Relaxed crystal structures

Li5SbS4 (Cmc21), relaxed in HSE06:
{"group": "Cmc2_1", "cell": {"a": 7.533, "b": 12.361, "c": 7.866}, "sites": [["Li", "4a", 0, 0.1325, 0], ["Li", "8b", 0.1837, 0.0655, 0.4106], ["Li", "8b", 0.2133, 0.3682, 0.2017], ["Sb", "4a", 0, 0.3369, 0.6243], ["S", "4a", 0, 0.0227, 0.6936], ["S", "4a", 0, 0.4796, 1.0099], ["S", "8b", 0.2389, 0.2597, 0.4564]]}

Ag5SbS4 (Cmc21), relaxed in HSE06:
{"group": "Cmc2_1", "cell": {"a": 7.78, "b": 12.527, "c": 9.031}, "sites": [["Ag", "4a", 0, 0.1372, 0], ["Ag", "8b", 0.1951, 0.0695, 0.3536], ["Ag", "8b", 0.1905, 0.3841, 0.1666], ["Sb", "4a", 0, 0.3301, 0.5575], ["S", "4a", 0, 0.0184, 0.6675], ["S", "4a", 0, 0.4813, 0.9776], ["S", "8b", 0.2323, 0.272, 0.3968]]}

Li3Zn3PS3 (Cmc21), relaxed in HSE06:
{"group": "Cmc2_1", "cell": {"a": 7.9, "b": 7.868, "c": 11.264}, "sites": [["Zn", "4a", 0, -0.0107, 0], ["Li", "4a", 0, 0.4945, 0.0164], ["Li", "8b", 0.2508, 0.2454, 0.0104], ["Zn", "8b", 0.2402, 0.2478, 0.2645], ["S", "8b", 0.2428, -0.0027, 0.1345], ["P", "4a", 0, 0.2585, 0.3854], ["S", "4a", 0, 0.7519, 0.3855]]}

Li3Zn3PTe3 (Cmc21), relaxed in HSE06:
{"group": "Cmc2_1", "cell": {"a": 8.553, "b": 8.786, "c": 12.258}, "sites": [["Zn", "4a", 0, -0.0191, -0.005], ["Li", "4a", 0, 0.5073, -0.0012], ["Li", "8b", 0.2654, 0.2445, 0.007], ["Zn", "8b", 0.2137, 0.244, 0.2693], ["Te", "8b", 0.2486, -0.0037, 0.1392], ["P", "4a", 0, 0.249, 0.3903], ["Te", "4a", 0, 0.7565, 0.3789]]}

Li3CuZn2Te3Se (Cmc21), relaxed in HSE06:
{"group": "Cmc2_1", "cell": {"a": 8.499, "b": 8.702, "c": 12.559}, "sites": [["Cu", "4a", 0, -0.006, 0.003], ["Li", "4a", 0, 0.5059, -0.0062], ["Li", "8b", 0.2634, 0.2528, 0.0028], ["Zn", "8b", 0.2351, 0.2514, 0.2576], ["Te", "8b", 0.2487, 0.0015, 0.1334], ["Se", "4a", 0, 0.2443, 0.3801], ["Te", "4a", 0, 0.7603, 0.377]]}

Li4Zn2Te3Se (Fmm2), relaxed in HSE06:
{"group": "Fmm2", "cell": {"a": 8.567, "b": 8.81, "c": 12.546}, "sites": [["Li", "8c", 0, 0.2432, 0], ["Li", "8d", 0.2398, 0, 0.0076], ["Zn", "8d", 0.234, 0, 0.7613], ["Te", "4a", 0, 0, 0.3789], ["Te", "8b", 0.25, 0.25, 0.1389], ["Se", "4a", 0, 0, 0.8834]]}

In3P4H3 (P63mc), relaxed in HSE06:
{"group": "P6_3mc", "cell": {"a": 8.394, "c": 6.93}, "sites": [["In", "6c", 0.1763, 0.8237, 0], ["P", "2b", "1/3", "2/3", 0.1532], ["P", "6c", 0.1547, 0.8453, 0.6314], ["H", "6c", 0.2455, 0.7545, 0.5591]]}

InGa2P4H3 (Cmc21), relaxed in HSE06:
{"group": "Cmc2_1", "cell": {"a": 7.894, "b": 14.117, "c": 6.646}, "sites": [["In", "4a", 0, 0.6792, 0], ["Ga", "8b", 0.2622, 0.4185, -0.0032], ["P", "4a", 0, 0.1564, 0.3565], ["P", "4a", 0, 0.3507, 0.8814], ["P", "8b", 0.2632, 0.0735, 0.8555], ["H", "4a", 0, 0.2596, 0.9698], ["H", "8b", 0.115, 0.1185, 0.9239]]}

CdIn2P3H3Se (Cmc21), relaxed in r2SCAN:
{"group": "Cmc2_1", "cell": {"a": 8.37, "b": 14.783, "c": 7.035}, "sites": [["Cd", "4a", 0, 0.6759, 0], ["In", "8b", 0.2498, 0.4224, -0.005], ["Se", "4a", 0, 0.159, 0.3484], ["P", "4a", 0, 0.3446, 0.8616], ["P", "8b", 0.2669, 0.082, 0.8572], ["H", "4a", 0, 0.2616, 0.9615], ["H", "8b", 0.1188, 0.1193, 0.9119]]}

ZnGa2P3H3Se (Cmc21), relaxed in r2SCAN:
{"group": "Cmc2_1", "cell": {"a": 7.828, "b": 13.789, "c": 6.551}, "sites": [["Zn", "4a", 0, 0.6709, 0], ["Ga", "8b", 0.2451, 0.423, -0.0039], ["Se", "4a", 0, 0.1607, 0.3666], ["P", "4a", 0, 0.3461, 0.859], ["P", "8b", 0.271, 0.0801, 0.8563], ["H", "4a", 0, 0.2568, 0.964], ["H", "8b", 0.114, 0.1209, 0.9145]]}

ZnGa2As3H3Se (Cmc21), relaxed in r2SCAN:
{"group": "Cmc2_1", "cell": {"a": 8.024, "b": 8.067, "c": 11.917}, "sites": [["Zn", "4a", 0, 0.7506, 0.375], ["Ga", "8b", 0.2474, 0.0099, 0.1192], ["Se", "4a", 0, 0.0002, 0.4965], ["As", "4a", 0, 0.5173, 0.5037], ["As", "8b", 0.2747, 0.2595, 0.2356], ["H", "4a", 0, 0.3523, 0.4447], ["H", "8b", 0.1081, 0.261, 0.2934]]}

ZnGa2AsP2H3Se (Cmc21), relaxed in HSE06:
{"group": "Cmc2_1", "cell": {"a": 7.989, "b": 7.858, "c": 11.776}, "sites": [["Zn", "4a", 0, 0.7496, 0.371], ["Ga", "8b", 0.2485, 0.0091, 0.1277], ["Se", "4a", 0, -0.001, 0.5045], ["As", "4a", 0, 0.5148, 0.5085], ["P", "8b", 0.273, 0.2588, 0.2401], ["H", "4a", 0, 0.3397, 0.4563], ["H", "8b", 0.1207, 0.2595, 0.3005]]}

MgGa2As3H3Se (Cmc21), relaxed in r2SCAN:
{"group": "Cmc2_1", "cell": {"a": 8.042, "b": 8.082, "c": 12.636}, "sites": [["Mg", "4a", 0, 0.7574, 0.375], ["Ga", "8b", 0.2509, 0.0138, 0.1169], ["Se", "4a", 0, 0.0022, 0.5042], ["As", "4a", 0, 0.5068, 0.5039], ["As", "8b", 0.2714, 0.2638, 0.2272], ["H", "4a", 0, 0.3369, 0.4551], ["H", "8b", 0.1013, 0.2634, 0.2772]]}

InGa2P4H3 (Cmc21), relaxed in HSE06:
{"group": "Cmc2_1", "cell": {"a": 7.903, "b": 7.938, "c": 11.78}, "sites": [["In", "4a", 0, 0.761, 0.375], ["Ga", "8b", 0.2359, 0.0012, 0.1115], ["P", "4a", 0, 0.0254, 0.4915], ["P", "4a", 0, 0.5115, 0.5108], ["P", "8b", 0.2646, 0.2508, 0.2254], ["H", "4a", 0, 0.3584, 0.4491], ["H", "8b", 0.1147, 0.2552, 0.29]]}

ZnGa2As2PH3S (Cmc21), relaxed in HSE06:
{"group": "Cmc2_1", "cell": {"a": 7.828, "b": 8.046, "c": 11.767}, "sites": [["Zn", "4a", 0, 0.7515, 0.381], ["Ga", "8b", 0.2464, 0.0101, 0.1134], ["S", "4a", 0, -0.0097, 0.4993], ["P", "4a", 0, 0.5173, 0.5019], ["As", "8b", 0.2761, 0.2599, 0.2321], ["H", "4a", 0, 0.3677, 0.4393], ["H", "8b", 0.1024, 0.2618, 0.2865]]}

ZnGa2AsP2H3Se (P21), relaxed in HSE06:
{"group": "P2_1", "cell": {"a": 5.73, "b": 11.255, "c": 5.76, "beta": 90.82}, "sites": [["Zn", "2a", 0.7653, 0.128, 0.251], ["Ga", "2a", 0.253, 0.1247, 0.7581], ["Ga", "2a", 0.7501, 0.3696, 0.7507], ["Se", "2a", -0.0067, 0.4955, 0.0042], ["As", "2a", 0.5198, 0.5099, 0.5222], ["P", "2a", 0.9836, 0.2384, 0.5345], ["P", "2a", 0.5293, 0.2369, 0.978], ["H", "2a", 0.3814, 0.4337, 0.3555], ["H", "2a", 0.1335, 0.3157, 0.4148], ["H", "2a", 0.3798, 0.3132, 0.1012]]}

ZnGa2AsP2H3Se (Pm), relaxed in HSE06:
{"group": "Pm", "cell": {"a": 8.139, "b": 4.003, "c": 5.766, "beta": 88.74}, "sites": [["Ga", "1a", 0.5, 0, 0], ["Zn", "1b", 0.2694, 0.5, 0.5318], ["Ga", "1b", 0.7378, 0.5, 0.4908], ["P", "1b", 0.0093, 0.5, 0.3288], ["As", "1b", 0.5003, 0.5, 0.244], ["Se", "1a", 0.2504, 0, 0.7818], ["P", "1a", 0.7212, 0, 0.72], ["H", "1a", 0.8685, 0, 0.8458], ["H", "2c", 0.0089, 0.24, 0.1644]]}
